Relaxed point defects in CaSiS3 (C2/c)

Each is one defect in a periodic cell, named by the atoms that it adds and removes. Nearby atoms may have rearranged, and its site needn't be the most stable one. Unless it was free, the lattice is the bulk crystal's, which may come from another functional.

Br in place of one S atom (BrCa12S35Si12, charge +1), relaxed in r2SCAN+rVV10:
60
Lattice="0 11.3576 0 -8.1509 5.6788 6.3282 10.7409 0 6.3064" pbc="T T T"
Br 1.232 1 1.069
Si 2.215 6.735 1.549
Ca -0.654 3.879 1.622
Ca -0.582 10.068 1.579
S -2.027 12.432 2.062
S 3.836 2.812 2.367
S -2.609 8.539 2.357
S -2.681 5.267 3.178
S 0.798 6.185 3.163
S 3.731 10.793 3.17
S 0.568 2.873 3.904
S 6.518 4.592 4.234
S 0.248 10.295 4.19
Si 1.284 4.642 4.679
Ca 4.869 6.826 4.725
Ca -1.366 7.703 4.727
Si -5.019 10.319 4.746
Si 7.589 10.31 4.701
Ca -1.393 12.512 4.723
Ca 5.01 2.013 4.794
Si -4.091 4.615 4.751
Si 2.229 10.324 4.787
S 3.283 4.556 5.217
S -3.01 10.267 5.259
S 9.209 2.888 5.504
S 2.893 8.526 5.501
S -3.425 14.176 5.469
S -0.145 5.202 6.275
S -3.506 6.141 6.288
S 8.989 6.189 6.315
S -6.445 10.913 6.336
S 6.175 10.932 6.293
S 2.735 11.848 6.298
S 6.045 2.867 7.219
S -0.33 8.507 7.159
S -6.615 14.224 7.174
S 5.532 6.756 7.384
S -0.693 12.431 7.373
Si 0.352 6.691 7.835
Ca 3.968 4.486 7.878
Si 7.532 6.73 7.896
Ca 4.043 9.37 7.898
Ca -2.309 10.207 7.905
Si 1.311 12.391 7.912
Si 6.697 12.39 7.881
Ca -2.212 14.953 7.883
Si -4.698 6.63 8.001
S 2.365 6.747 8.317
S -3.929 12.448 8.394
S 1.956 14.2 8.637
S -1.052 6.112 9.452
S 1.806 10.903 9.479
S 5.253 11.793 9.457
S 5.018 8.507 10.381
S -1.233 14.167 10.366
S 4.645 4.626 10.557
Ca 2.948 6.86 10.937
Ca 3.097 13.355 11.04
Si 0.374 10.356 11.073
S 1.448 15.955 11.555

Br in place of one S atom (BrCa12S35Si12, charge -1), loosely relaxed in r2SCAN+rVV10:
60
Lattice="0 11.3576 0 -8.1509 5.6788 6.3282 10.7409 0 6.3064" pbc="T T T"
S 1.233 8.406 0.92
S 1.168 0.966 1.104
Ca -0.325 3.646 1.599
Si 2.18 6.702 1.573
Ca -0.647 10.262 1.611
S -2.116 12.542 2.111
S -2.492 8.45 2.419
S -2.633 5.04 2.929
S 0.803 6.067 3.184
S 3.677 11.054 3.335
S 0.729 2.794 4.055
S 6.533 4.62 4.221
S 0.26 10.247 4.232
Ca 4.668 2.096 4.642
Si -3.908 4.711 4.698
Ca 4.918 6.88 4.715
Si -4.989 10.336 4.713
Si 7.565 10.345 4.692
Ca -1.331 12.522 4.747
Si 1.316 4.628 4.783
Ca -1.272 7.682 4.785
Si 2.286 10.277 4.765
S -2.983 10.312 5.224
S 3.319 4.639 5.31
S -3.318 14.229 5.439
S 9.228 2.895 5.509
S 2.838 8.434 5.522
S -3.486 6.282 6.091
S 9.02 6.229 6.235
S -6.426 10.932 6.296
S -0.115 5.231 6.357
S 6.206 10.815 6.365
S 2.766 11.758 6.376
S 5.904 2.781 7.047
S -0.297 8.549 7.229
Si -5.353 16.622 7.347
S 5.617 6.787 7.361
S -0.659 12.51 7.388
Si 6.634 12.394 7.842
Si 0.368 6.734 7.928
Si 7.628 6.685 7.88
Ca 3.958 9.343 7.895
Ca -2.271 10.329 7.892
Si 1.336 12.392 7.919
Ca -2.522 15.248 7.904
Ca 4.046 4.547 7.959
S -3.97 12.591 8.384
S 2.373 6.76 8.458
Br -4.36 8.707 8.462
S 2.026 14.201 8.618
S -1.071 6.219 9.521
S 1.817 10.904 9.49
S 5.234 11.825 9.459
S -1.279 14.26 10.227
S 5.016 8.549 10.331
S 4.76 4.603 10.596
Ca 3.072 13.331 11.024
Ca 3.052 6.817 11.115
Si 0.383 10.358 11.083
S 1.421 15.931 11.544

Br in place of one S atom (BrCa12S35Si12, atomic moments summing to 0.5 μB), loosely relaxed in r2SCAN+rVV10:
60
Lattice="0 11.3576 0 -8.1509 5.6788 6.3282 10.7409 0 6.3064" pbc="T T T"
S 1.485 8.639 0.939
S 1.123 0.957 1.144
Ca -0.429 3.811 1.554
Si 2.229 6.804 1.589
Ca -0.687 10.229 1.592
S -2.115 12.544 2.054
S -2.515 8.457 2.445
S -2.622 5.117 3.083
S 0.8 6.185 3.159
S 3.669 10.875 3.219
S 0.659 2.886 3.951
S 6.537 4.646 4.227
S 0.227 10.215 4.222
Ca 4.733 2.075 4.606
Si -3.989 4.578 4.726
Si 1.303 4.683 4.715
Si 7.577 10.305 4.698
Si -4.991 10.39 4.717
Ca -1.323 12.526 4.673
Ca 4.92 6.883 4.765
Ca -1.283 7.71 4.807
Si 2.237 10.23 4.766
S 3.305 4.625 5.237
S -2.986 10.342 5.232
S -3.4 14.102 5.448
S 9.245 2.907 5.475
S 2.827 8.428 5.561
S -0.125 5.272 6.31
S -3.609 6.04 6.298
S 9.029 6.205 6.309
S 6.198 10.797 6.343
S -6.421 11.072 6.292
S 2.754 11.764 6.299
S 5.92 2.783 7.014
S -0.313 8.547 7.261
S -0.648 12.503 7.326
S 5.594 6.78 7.418
Si -5.383 16.727 7.514
Si 6.629 12.388 7.816
Ca -2.233 15.026 7.849
Ca 4.024 4.528 7.887
Si 0.363 6.727 7.935
Si 7.6 6.684 7.928
Ca 3.959 9.344 7.944
Ca -2.281 10.33 7.898
Si 1.346 12.4 7.892
Br -4.334 8.63 8.434
S -3.925 12.569 8.437
S 2.366 6.74 8.463
S 2.017 14.21 8.588
S 5.218 11.832 9.424
S -1.088 6.14 9.497
S 1.816 10.938 9.483
S -1.206 14.172 10.292
S 5.016 8.575 10.403
S 4.717 4.568 10.532
Ca 3.106 13.436 11.038
Ca 3.063 6.818 11.115
Si 0.388 10.377 11.079
S 1.44 15.931 11.536

Br in place of one S atom (BrCa12S35Si12, charge +1), relaxed in HSE06:
60
Lattice="0 11.3576 0 -8.1509 5.6788 6.3282 10.7409 0 6.3064" pbc="T T T"
S 1.12 1.029 1.077
Ca -0.584 3.76 1.582
Si 2.232 6.71 1.551
Ca -0.494 10.136 1.573
S -2.046 12.431 2.055
Br 3.777 2.845 2.226
S -2.519 8.518 2.317
S -2.657 5.262 3.195
S 0.813 6.157 3.152
S 3.671 10.919 3.204
S 0.616 2.87 3.925
S 6.498 4.584 4.232
S 0.224 10.282 4.233
Si -4.087 4.611 4.737
Si 1.296 4.65 4.692
Ca 4.876 6.847 4.742
Ca -1.357 7.702 4.701
Si -4.995 10.332 4.737
Si 7.597 10.326 4.707
Ca -1.383 12.535 4.695
Ca 5.045 2.009 4.844
Si 2.205 10.344 4.804
S 3.303 4.552 5.207
S -2.992 10.274 5.266
S 9.189 2.863 5.459
S 2.902 8.556 5.505
S -3.395 14.189 5.472
S -0.123 5.211 6.285
S -3.585 6.075 6.349
S 8.987 6.139 6.319
S -6.422 10.908 6.326
S 6.169 10.949 6.285
S 2.734 11.841 6.328
S 6.025 2.856 7.233
S -0.353 8.464 7.15
S -6.58 14.198 7.175
S -0.659 12.529 7.344
S 5.563 6.761 7.396
Ca 3.966 4.513 7.885
Si -5.069 6.447 7.851
Si 0.371 6.679 7.858
Si 7.562 6.714 7.909
Ca 4.023 9.361 7.916
Ca -2.158 10.319 7.875
Si 1.326 12.41 7.926
Si 6.686 12.382 7.889
Ca -2.248 14.992 7.89
S 2.369 6.764 8.373
S -3.917 12.424 8.407
S 1.988 14.197 8.666
S -1.052 6.105 9.448
S 1.773 10.906 9.476
S 5.255 11.794 9.463
S 5.063 8.525 10.356
S -1.252 14.202 10.353
S 4.654 4.592 10.549
Ca 3.028 6.85 11.028
Si 0.359 10.341 11.075
Ca 3.075 13.359 11.067
S 1.445 15.955 11.554

Br in place of one S atom (BrCa12S35Si12, atomic moments summing to 0.5 μB), relaxed in HSE06:
60
Lattice="0 11.3576 0 -8.1509 5.6788 6.3282 10.7409 0 6.3064" pbc="T T T"
S 1.474 8.61 0.93
S 1.114 0.951 1.139
Ca -0.438 3.815 1.56
Si 2.239 6.793 1.578
Ca -0.685 10.218 1.59
S -2.114 12.535 2.048
S -2.52 8.448 2.445
S -2.64 5.127 3.1
S 0.819 6.175 3.144
S 3.645 10.899 3.227
S 0.659 2.9 3.95
S 6.538 4.65 4.238
S 0.24 10.22 4.227
Ca 4.734 2.076 4.609
Si -3.994 4.577 4.739
Si 1.312 4.693 4.708
Si 7.587 10.312 4.698
Si -4.985 10.394 4.716
Ca -1.325 12.534 4.676
Ca 4.918 6.893 4.76
Ca -1.287 7.712 4.801
Si 2.242 10.234 4.781
S 3.305 4.631 5.243
S -2.985 10.339 5.233
S 9.246 2.918 5.481
S -3.397 14.108 5.459
S 2.828 8.432 5.568
S -0.112 5.281 6.294
S -3.624 6.038 6.306
S 9.009 6.197 6.321
S 6.206 10.801 6.332
S -6.41 11.072 6.284
S 2.731 11.761 6.313
S 5.922 2.775 7.009
S -0.322 8.533 7.249
S -0.648 12.505 7.332
S 5.592 6.78 7.418
Si -5.387 16.739 7.518
Si 6.639 12.383 7.799
Ca -2.232 15.026 7.844
Ca 4.027 4.517 7.892
Si 0.37 6.723 7.918
Si 7.591 6.675 7.937
Ca 3.958 9.346 7.94
Ca -2.275 10.329 7.907
Si 1.339 12.399 7.901
Br -4.331 8.617 8.428
S -3.923 12.571 8.431
S 2.365 6.735 8.457
S 2.013 14.206 8.595
S 5.244 11.814 9.411
S -1.063 6.123 9.48
S 1.801 10.951 9.495
S -1.204 14.187 10.287
S 5.017 8.587 10.398
S 4.72 4.572 10.549
Ca 3.104 13.434 11.034
Ca 3.059 6.821 11.114
Si 0.384 10.382 11.087
S 1.442 15.932 11.536

Br in place of one S atom (BrCa12S35Si12, charge -1), loosely relaxed in HSE06:
60
Lattice="0 11.3576 0 -8.1509 5.6788 6.3282 10.7409 0 6.3064" pbc="T T T"
S 1.225 8.39 0.912
S 1.17 0.961 1.102
Ca -0.325 3.646 1.599
Si 2.185 6.701 1.568
Ca -0.648 10.253 1.608
S -2.114 12.535 2.103
S -2.496 8.43 2.417
S -2.66 5.037 2.929
S 0.812 6.06 3.171
S 3.665 11.082 3.34
S 0.729 2.809 4.052
S 6.535 4.623 4.232
S 0.273 10.248 4.244
Ca 4.659 2.099 4.645
Si -3.912 4.717 4.704
Ca 4.923 6.892 4.716
Si -4.98 10.344 4.704
Si 7.57 10.349 4.688
Ca -1.336 12.535 4.748
Si 1.324 4.639 4.774
Ca -1.278 7.682 4.787
Si 2.297 10.279 4.77
S -2.982 10.314 5.224
S 3.319 4.646 5.31
S -3.326 14.241 5.448
S 9.231 2.904 5.516
S 2.836 8.436 5.526
S -3.505 6.284 6.097
S 9.019 6.232 6.247
S -0.097 5.241 6.343
S -6.402 10.943 6.288
S 6.221 10.811 6.361
S 2.733 11.743 6.388
S 5.905 2.767 7.041
S -0.297 8.532 7.226
S 5.609 6.79 7.366
S -0.658 12.508 7.392
Si -5.359 16.621 7.355
Si 6.642 12.385 7.831
Si 0.379 6.724 7.92
Si 7.617 6.67 7.877
Ca 3.951 9.344 7.895
Ca -2.26 10.323 7.898
Si 1.328 12.387 7.933
Ca -2.527 15.25 7.896
Ca 4.052 4.536 7.962
S -3.97 12.584 8.382
S 2.375 6.754 8.461
Br -4.362 8.701 8.452
S 2.02 14.196 8.62
S 5.248 11.814 9.444
S -1.051 6.206 9.508
S 1.793 10.918 9.51
S -1.279 14.274 10.215
S 5.018 8.561 10.328
S 4.764 4.602 10.604
Ca 3.072 13.34 11.016
Ca 3.056 6.818 11.122
Si 0.377 10.367 11.105
S 1.42 15.932 11.541
